Relaxed surfaces of SrCu4As2 (R-3m)

Miller indices refer to the conventional cell with roughly a = 4.2 Å, c = 23.5 Å. A slab's termination, or an adsorbate's site, needn't be the most stable one. Unless it was free, the lattice is the bulk crystal's, which may come from another functional.

A (10-14) slab (8 As, 16 Cu and 4 Sr atoms), relaxed in r2SCAN with the first 12 atoms held:
28
Lattice="4.1595 0 0 0 9.2168 0 0 0 27.2142" pbc="T T F"
Cu 0 2.038 11.347
As 2.08 7.816 12.04
As 2.08 3.109 12.1
Sr 0 5.462 12.07
Cu 0 8.887 12.793
Cu 2.08 1.037 13.365
Cu 0 2.549 13.849
Cu 2.08 3.915 14.422
As 0 0.477 15.114
Sr 2.08 7.34 15.144
As 0 4.986 15.175
Cu 2.08 1.548 15.867
Cu 0 7.966 8.168
Cu 2.08 0.041 8.603
As 0 1.144 8.728
Sr 2.08 3.535 8.856
As 0 5.803 8.906
Cu 2.08 6.889 9.658
Cu 0 8.55 10.456
Cu 2.08 0.769 10.926
Cu 0 2.816 16.289
Cu 2.08 4.252 16.758
Cu 0 5.913 17.556
As 2.08 6.999 18.308
Sr 0 0.05 18.359
As 2.08 2.441 18.486
Cu 0 3.545 18.612
Cu 2.08 4.836 19.046

A (10-17) slab (10 As, 20 Cu and 5 Sr atoms), relaxed in r2SCAN with the first 9 atoms held:
35
Lattice="4.1595 0 0 -2.0798 11.5121 0 0 0 26.5615" pbc="T T F"
As 2.08 10.244 11.477
As 2.08 5.882 12.623
Cu 0 7.115 13.062
Cu 2.08 8.585 13.25
Sr 0 3.622 13.281
Cu 0 10.171 13.312
Cu 0 0.128 13.499
As 2.08 1.362 13.939
As 0 8.512 15.084
As 2.08 0.782 7.686
Sr 2.08 9.993 8.179
Cu 0 1.755 8.26
Cu 2.08 3.169 8.539
Cu 0 5.071 8.705
Cu 2.08 6.436 8.731
As 0 7.574 8.716
As 0 3.274 10.173
Cu 2.08 4.64 10.508
Sr 2.08 0.949 10.816
Cu 0 6.235 10.834
Cu 2.08 7.658 10.92
Cu 0 8.993 10.926
Cu 2.08 9.763 15.635
Cu 0 11.098 15.642
Cu 0 1.009 15.727
Sr 2.08 6.294 15.745
Cu 2.08 2.604 16.054
As 0 3.969 16.388
Cu 2.08 0.808 17.83
As 2.08 11.182 17.845
Cu 0 2.173 17.856
Cu 2.08 4.075 18.023
Cu 0 5.488 18.302
Sr 0 8.763 18.383
As 2.08 6.462 18.876

A (10-11) slab (8 As, 16 Cu and 4 Sr atoms), relaxed in r2SCAN with the first 12 atoms held:
28
Lattice="4.1595 0 0 -2.0798 7.9575 0 0 0 29.2255" pbc="T T F"
As 2.08 6.318 11.951
Cu 2.08 3.918 12.317
Sr 2.08 0.544 12.832
Cu 0 5.126 13.347
As 0 2.726 13.714
Cu 2.08 6.165 14.404
Cu 2.08 3.423 14.822
As 0 6.862 15.512
Cu 0 4.462 15.878
Sr 0 1.087 16.393
Cu 2.08 5.67 16.908
As 2.08 3.27 17.275
Cu 2.08 4.945 7.743
As 0 5.865 8.114
Cu 0 3.652 9.026
Sr 0 0.015 9.125
As 2.08 2.252 9.953
Cu 2.08 4.646 10.076
Cu 0 5.817 10.703
Cu 0 2.786 11.308
Cu 0 6.803 17.918
Cu 0 3.771 18.523
Cu 2.08 4.942 19.15
As 2.08 7.336 19.273
Sr 2.08 1.616 20.101
Cu 0 5.936 20.199
As 0 3.723 21.112
Cu 2.08 4.643 21.483

A (11-20) slab (10 As, 20 Cu and 5 Sr atoms), relaxed in r2SCAN with the first 7 atoms held:
35
Lattice="7.2045 0 0 2.4015 7.8664 0 0 0 23.719" pbc="T T F"
Sr 0 0 11.86
As 2.401 2.025 11.86
Cu 4.803 2.546 11.86
Cu 7.204 3.414 11.86
Cu 2.401 4.452 11.86
Cu 4.803 5.32 11.86
As 7.204 5.842 11.86
Sr 0 0 7.458
As 2.277 2.088 7.468
As 7.329 5.778 7.468
Cu 4.529 2.704 7.924
Cu 5.077 5.163 7.924
Cu 7.185 3.473 7.969
Cu 2.421 4.393 7.969
Sr 3.602 0 9.578
As 6.05 1.981 9.677
Cu 1.317 2.393 9.734
Cu 8.289 5.473 9.734
As 3.556 5.885 9.677
Cu 3.58 3.48 9.991
Cu 6.026 4.386 9.991
Cu 3.58 3.48 13.728
Cu 6.026 4.386 13.728
As 6.05 1.981 14.042
Cu 1.317 2.393 13.985
Cu 8.289 5.473 13.985
As 3.556 5.885 14.042
Sr 3.602 0 14.141
Cu 7.185 3.473 15.75
Cu 2.421 4.393 15.75
Cu 4.529 2.704 15.795
Cu 5.077 5.163 15.795
Sr 0 0 16.261
As 2.277 2.088 16.251
As 7.329 5.778 16.251

A (1 0 -1 10) slab (24 As, 48 Cu and 12 Sr atoms), relaxed in r2SCAN with the first 30 atoms held:
84
Lattice="8.319 0 0 0 14.3548 0 0 0 27.2441" pbc="T T F"
Sr 0 6.026 11.648
Sr 4.16 6.026 11.648
Cu 2.08 1.142 12.53
Cu 6.239 1.142 12.53
Cu 0 2.622 12.462
Cu 4.16 2.622 12.462
As 0 11.154 12.586
As 4.16 11.154 12.586
As 2.08 3.912 12.684
As 6.239 3.912 12.684
Cu 0 13.924 12.74
Cu 4.16 13.924 12.74
Cu 2.08 12.444 12.808
Cu 6.239 12.444 12.808
Sr 2.08 9.04 13.622
Sr 6.239 9.04 13.622
Cu 2.08 5.635 14.436
Cu 6.239 5.635 14.436
Cu 0 4.156 14.504
Cu 4.16 4.156 14.504
As 2.08 14.167 14.56
As 6.239 14.167 14.56
Cu 2.08 2.582 14.714
Cu 6.239 2.582 14.714
As 0 6.926 14.658
As 4.16 6.926 14.658
Cu 0 1.102 14.782
Cu 4.16 1.102 14.782
Sr 0 12.053 15.596
Sr 4.16 12.053 15.596
Sr 0 13.862 7.758
As 2.174 11.975 8.519
As 6.145 11.975 8.519
As 0 5.274 8.599
As 4.16 5.312 8.6
Cu 4.16 10.667 8.567
Cu 0 10.9 8.835
Cu 4.16 7.872 8.921
Cu 2.04 9.522 8.857
Cu 6.279 9.522 8.857
Cu 2.08 6.382 8.987
Cu 6.239 6.382 8.987
Cu 0 7.804 8.976
Sr 2.105 3.155 9.585
Sr 6.214 3.155 9.585
Cu 4.16 12.452 10.425
Cu 2.121 13.895 10.426
Cu 6.198 13.895 10.426
As 0 0.863 10.552
As 4.16 0.855 10.638
Cu 0 12.621 10.644
As 2.083 8.126 10.698
As 6.236 8.126 10.698
Cu 4.16 9.499 10.802
Cu 2.009 11.085 10.812
Cu 6.31 11.085 10.812
Cu 0 9.41 10.852
Cu 2.009 6.995 16.432
Cu 6.31 6.995 16.432
Cu 4.16 8.58 16.442
Cu 0 8.67 16.393
As 2.083 9.954 16.546
As 6.236 9.954 16.546
As 4.16 2.869 16.607
Cu 0 5.459 16.601
As 0 2.862 16.692
Cu 2.121 4.184 16.818
Cu 6.198 4.184 16.818
Cu 4.16 5.628 16.819
Sr 2.105 0.569 17.659
Sr 6.214 0.569 17.659
Cu 4.16 10.207 18.323
Cu 0 10.275 18.268
Cu 2.08 11.697 18.257
Cu 6.239 11.697 18.257
Cu 0 7.179 18.409
Cu 2.04 8.557 18.387
Cu 6.279 8.557 18.387
As 0 12.805 18.645
As 4.16 12.767 18.644
As 2.174 6.105 18.725
As 6.145 6.105 18.725
Cu 4.16 7.412 18.677
Sr 0 4.217 19.486
